Relaxed structures: amorphous Nb71La29 oxide

A learned potential made each cell by melting and quenching, and DFT then relaxed it at 0 K.

A cell of the glass, with its volume free (La9Nb23O71), relaxed in r2SCAN+rVV10:
103
Lattice="11.2981 0 0 0 11.2981 0 0 0 11.2981" pbc="T T T"
O 10.925 1.461 0.017
La 8.91 5.607 0.359
O 11.031 10.193 0.356
O 10.789 7.267 0.477
Nb 0.517 3.268 0.742
O 3.736 10.994 0.672
O 5.849 2.511 1.013
Nb 5.585 4.277 1.038
La 2.541 6.055 0.992
O 7.925 7.694 1.02
O 5.785 9.533 1.007
O 8.325 0.397 1.161
O 1.86 2.03 1.326
O 2.015 8.599 1.293
Nb 11.29 8.638 1.498
Nb 3.792 9.295 1.463
O 10.395 4.176 1.725
O 6.934 5.175 1.976
O 3.97 4.253 2.067
La 5.915 0.523 2.176
Nb 6.808 8.339 2.25
O 1.362 4.306 2.42
O 4.774 7.573 2.369
O 9.789 8.919 2.637
O 0.61 6.913 2.712
O 3.93 9.987 3.146
Nb 2.777 2.892 3.171
Nb 11.111 5.369 3.205
O 9.272 5.854 3.18
O 0.662 9.99 3.197
O 3.956 1.481 3.277
O 8.122 3.323 3.258
O 7.103 9.885 3.265
O 6.884 7.094 3.715
O 9.617 0.556 3.941
Nb 7.595 5.008 3.907
Nb 10.293 10.105 4.127
O 1.42 1.922 4.192
O 6.827 1.141 4.261
O 5.6 5.117 4.262
Nb 4.934 6.918 4.403
O 2.944 7.036 4.396
La 2.372 11.059 4.507
Nb 8.461 1.951 4.703
O 3.146 3.878 4.687
O 0.583 5.136 4.902
O 9.033 9.035 5.168
O 9.793 3.412 5.352
O 8.366 5.916 5.534
O 11.177 7.413 5.541
O 5.58 8.348 5.503
O 7.316 3.702 5.576
O 0.046 10.274 5.728
La 6.823 10.443 5.686
Nb 1.755 6.648 5.87
O 4.44 10.973 5.854
La 1.093 3.211 6.191
O 4.553 6.321 6.246
La 4.958 3.851 6.319
Nb 9.476 7.443 6.282
O 8.372 1.184 6.404
O 3.155 2.252 6.801
Nb 8.855 4.283 6.842
O 2.105 5.262 6.952
O 2.051 11.087 7.007
O 7.642 8.078 7.125
O 1.903 8.043 7.163
O 5.691 1.531 7.285
Nb 3.88 0.657 7.354
Nb 5.654 7.566 7.415
O 9.747 5.863 7.464
O 10.484 3.29 7.676
Nb 0.546 10.048 7.669
O 6.51 5.698 7.828
O 10.086 8.709 7.772
O 4.592 9.019 7.945
O 7.899 3.27 8.136
O 7.252 10.708 8.104
Nb 7.287 1.325 8.42
O 11.07 0.081 8.585
O 4.758 3.73 8.734
O 4.322 6.649 8.728
Nb 8.417 8.471 9.031
O 3.755 0.208 9.164
Nb 2.844 7.945 9.153
O 1.579 9.538 9.232
O 1.165 2.182 9.318
Nb 10.647 2.391 9.307
O 6.56 8.037 9.308
Nb 5.54 5.166 9.398
O 9.025 1.222 9.603
O 9.01 6.985 9.74
O 6.387 1.124 9.953
O 1.874 6.791 10.035
La 5.583 10.156 9.968
O 8.576 9.872 10.322
O 10.348 3.792 10.472
La 1.828 0.295 10.7
O 6.861 4.623 10.686
O 3.799 8.583 10.671
O 1.551 4.377 11.115
O 4.503 5.421 11.109
Nb 9.478 0.059 11.18

A cell of the glass, with its volume free (La9Nb21O66), relaxed in r2SCAN+rVV10:
96
Lattice="11.164 0 0 0 11.164 0 0 0 11.164" pbc="T T T"
O 7.941 0.085 0.177
O 0.774 7.419 0.224
O 5.479 6.493 0.336
O 8.16 6.768 0.451
Nb 9.985 7.519 0.587
O 2.961 0.275 0.824
Nb 6.382 10.494 0.781
O 10.241 5.364 0.937
O 7.548 4.206 1.004
Nb 3.723 6.11 1.172
O 0.198 11.11 1.281
Nb 6.89 5.788 1.52
O 2.705 4.495 1.659
Nb 0.597 4.633 1.832
O 5.748 0.684 1.928
O 7.261 9.268 1.875
O 4.673 9.483 1.918
O 5.022 4.963 2.144
O 3.13 7.342 2.298
O 10.297 8.135 2.27
La 9.405 10.34 2.379
Nb 3.719 10.925 2.534
O 0.136 3.063 2.586
O 0.787 5.883 3.129
O 3.793 1.719 3.252
Nb 3.975 3.729 3.324
O 7.033 6.253 3.329
O 2.192 10.416 3.403
O 5.919 3.054 3.705
O 7.661 0.386 3.775
Nb 5.951 1.165 4.03
La 1.444 8.064 3.959
La 6.068 8.539 3.99
O 2.262 3.646 4.071
O 10.012 0.981 4.277
La 1.103 1.624 4.273
O 8.396 8.668 4.322
O 4.894 10.773 4.26
O 10.916 9.68 4.527
O 4.394 4.769 4.8
O 3.974 8.018 4.928
La 6.813 4.697 5.299
Nb 8.645 1.061 5.52
Nb 9.635 8.926 5.606
O 0.155 3.531 5.745
O 10.828 7.242 5.713
O 6.625 1.409 5.796
O 8.701 2.971 5.766
O 3.196 2.112 6.132
O 6.339 6.917 6.12
La 2.433 4.446 6.312
O 2.007 8.568 6.44
O 8.7 10.448 6.365
O 5.654 9.401 6.716
O 1.48 0.042 6.824
Nb 3.889 8.152 6.768
O 3.608 6.353 7.126
O 8.745 7.733 7.114
O 9.909 1.248 7.178
Nb 10.235 3.098 7.172
O 5.721 3.874 7.233
O 9.417 5.058 7.216
Nb 10.339 6.598 7.474
Nb 2.86 1.116 7.618
O 10.738 9.103 7.647
O 1.176 2.494 7.712
Nb 6.885 7.644 7.792
O 0.942 5.926 7.904
Nb 1.315 9.612 7.965
O 3.505 10.221 7.968
O 4.814 1.134 8.072
Nb 6.421 2.511 8.343
O 8.233 2.988 8.424
Nb 5.575 10.436 8.426
O 7.064 0.558 8.512
O 5.059 7.858 8.513
O 2.919 4.103 8.79
O 7.193 6.131 8.817
O 7.293 9.276 8.766
O 10.666 3.581 9.056
La 4.857 5.442 9.098
O 1.981 8.21 9.059
La 9.13 10.643 9.104
O 2.528 1.519 9.534
Nb 1.419 3.209 9.515
O 10.306 6.71 9.491
O 0.681 10.698 9.566
Nb 1.294 6.565 9.83
O 5.948 3.356 9.862
La 8.756 4.642 10.139
O 5.35 10.251 10.296
O 3.118 6.331 10.524
O 1.117 4.796 10.684
O 9.623 9.135 10.974
Nb 1.315 0.488 11.134
O 0.771 2.277 11.155

A cell of the glass, with its volume free (La9Nb23O71), relaxed in r2SCAN+rVV10:
103
Lattice="11.2354 0 0 0 11.2354 0 0 0 11.2354" pbc="T T T"
Nb 8.618 1.157 0.191
La 5.748 3.105 0.373
O 7.083 5.198 0.523
Nb 0.755 9.807 0.481
Nb 3.407 0.461 0.797
Nb 8.876 4.853 0.863
O 9.773 6.501 0.997
Nb 3.732 8.521 1.037
O 8.517 10.935 1.324
O 8.499 2.745 1.543
O 2.534 9.949 1.637
O 1.794 1.192 1.682
Nb 3.178 5.061 1.691
O 4.825 0.989 1.852
O 2.035 3.603 1.926
O 5.303 8.91 1.914
Nb 7.223 9.525 1.897
O 7.717 7.803 1.965
O 3.169 6.99 2.077
O 10.969 9.73 2.147
O 4.762 4.302 2.317
O 9.036 4.844 2.819
O 0.675 7.1 3.167
O 9.445 1.061 3.341
La 9.595 7.255 3.307
Nb 1.713 2.101 3.429
Nb 9.386 2.949 3.397
O 11.217 3.116 3.396
O 6.531 10.685 3.353
O 8.711 9.535 3.61
Nb 10.412 10.675 3.671
O 0.751 0.461 3.809
Nb 5.293 0.777 3.826
O 6.3 2.311 3.792
O 2.811 5.225 3.829
O 3.521 2.244 3.917
O 3.661 10.858 3.994
Nb 2.073 6.901 4.284
O 3.058 8.43 4.553
La 5.017 4.095 4.677
O 7.208 5.531 5.045
O 10.915 9.505 5.098
O 8.86 3.128 5.154
O 1.399 2.158 5.508
Nb 3.958 9.897 5.563
O 5.491 0.086 5.688
O 9.059 7.61 5.722
O 5.636 8.634 5.688
O 8.913 0.581 5.839
La 7.598 9.858 5.835
O 4.372 6.025 5.886
O 1.011 7.115 5.942
O 10.23 5.269 6.042
Nb 8.289 5.944 6.387
O 6.499 2.739 6.464
O 1.818 4.528 6.559
Nb 8.325 2.071 6.711
O 3.899 2.446 6.771
Nb 10.781 8.65 6.848
O 3.014 10.832 6.788
Nb 5.128 7.213 6.982
Nb 2.065 2.687 7.108
Nb 0.425 5.627 7.16
O 3.699 8.37 7.271
O 7.065 6.866 7.547
O 9.407 9.677 7.491
O 8.297 4.332 7.578
Nb 5.419 1.853 7.849
O 7.147 0.771 7.892
O 0.797 9.519 7.886
O 10.539 7.089 8.008
O 9.591 2.196 8.117
O 1.214 1.722 8.451
O 11.118 4.46 8.646
O 4.811 6.187 8.686
O 1.828 6.464 8.728
O 6.275 9.159 8.658
La 10.678 0.062 8.87
O 4.92 0.267 8.855
La 3.057 9.788 8.94
O 2.759 3.861 8.954
O 5.567 3.048 9.146
Nb 9.262 3.996 9.207
Nb 3.218 5.498 9.604
Nb 6.633 10.72 9.631
O 8.756 5.709 9.839
O 8.527 11.162 9.828
La 6.613 7.137 10.21
O 8.157 2.984 10.334
La 11.229 6.735 10.382
O 10.648 9.265 10.588
O 1.534 11.103 10.563
O 4.26 7.663 10.692
La 1.239 2.837 10.833
O 3.502 1.937 10.936
O 10.44 1.326 10.968
O 4.195 10.256 11.021
O 6.629 0.938 11.053
O 10.39 4.145 11.079
O 6.93 9.417 11.141
O 4.281 4.953 11.208
O 1.9 5.362 11.193
O 1.741 8.295 11.178

A cell of the glass, with its volume free (La9Nb23O71), relaxed in r2SCAN+rVV10:
103
Lattice="11.2402 0 0 0 11.2402 0 0 0 11.2402" pbc="T T T"
O 8.646 5.07 0.135
Nb 5.108 3.801 0.215
O 3.379 8.319 0.207
O 9.229 7.819 0.282
O 11.148 0.663 0.362
Nb 0.089 7.807 0.688
La 6.273 0.267 0.908
Nb 8.163 3.297 1.002
O 5.68 6.928 1.121
O 3.541 4.279 1.234
O 1.844 2.035 1.424
O 6.428 4.34 1.581
O 10.149 3.158 1.685
O 4.911 9.596 1.674
O 1.627 7.468 1.812
O 10.667 9.352 1.81
O 2.118 10.354 1.824
Nb 0.334 10.978 1.8
O 0.924 4.711 1.886
La 7.814 6.68 1.914
O 7.793 1.813 2.088
O 4.789 2.036 2.08
O 7.678 9.938 2.228
Nb 3.298 8.943 2.345
O 10.311 6.474 2.41
Nb 3.106 2.683 2.516
O 8.524 4.478 2.789
Nb 2.294 5.748 2.866
Nb 10.538 4.469 3.008
O 3.679 7.119 3.185
O 11.187 0.689 3.412
O 3.11 4.245 3.738
La 6.618 3.042 3.763
O 6.133 0.349 3.899
Nb 7.343 10.171 3.974
O 2.542 1.574 4.109
O 8.783 8.006 4.078
O 3.569 9.625 4.077
O 1.094 6.068 4.161
Nb 10.465 7.272 4.207
O 0.148 3.255 4.252
O 0.568 8.651 4.265
O 9.894 5.469 4.767
Nb 0.737 1.553 4.892
O 5.809 5.152 4.876
O 6.455 8.818 4.921
O 8.844 10.726 5.029
O 8.313 2.498 5.297
O 5.005 2.605 5.412
La 4.259 0.381 5.537
La 4.418 7.721 5.488
O 0.569 10.878 5.714
Nb 4.902 4.301 6.245
O 10.535 7.735 6.248
Nb 0.723 9.029 6.16
Nb 8.476 0.929 6.323
O 10.648 1.785 6.34
O 3.518 5.653 6.524
O 2.351 8.354 6.58
O 6.788 0.246 6.675
O 1.885 1.426 6.694
La 8.193 8.102 6.722
La 9.677 4.11 6.83
O 0.687 4.741 6.918
O 6.086 7.08 7.116
O 4.685 9.737 7.136
O 3.552 3.434 7.565
O 6.121 4.406 7.646
Nb 0.456 0.539 7.747
O 9.553 11.178 7.695
O 8.396 2.216 7.908
Nb 2.159 4.952 7.911
O 4.606 1.007 7.971
O 8.263 5.865 7.997
O 0.653 9.854 8.001
Nb 5.727 10.633 8.431
O 7.271 9.344 8.494
Nb 6.306 6.089 8.679
O 2.107 6.514 8.833
Nb 3.25 2.03 8.884
O 9.538 7.892 8.935
O 10.863 1.635 9.028
O 2.002 0.63 9.108
O 10.157 4.51 9.154
La 2.598 8.796 9.178
O 1.914 3.548 9.314
Nb 8.86 1.102 9.376
O 4.937 7.449 9.401
O 7.039 0.536 9.573
Nb 9.397 6.023 9.855
O 4.735 10.172 9.926
O 5.293 4.953 10.066
O 7.395 6.878 10.057
Nb 8.468 8.967 10.117
O 9.272 10.595 10.303
O 4.122 2.288 10.496
O 9.105 2.359 10.748
O 0.792 8.897 10.713
O 11.101 6.276 10.796
La 0.308 3.007 10.995
O 6.622 2.596 11.148
Nb 5.219 8.179 11.146
O 6.861 9.281 11.149
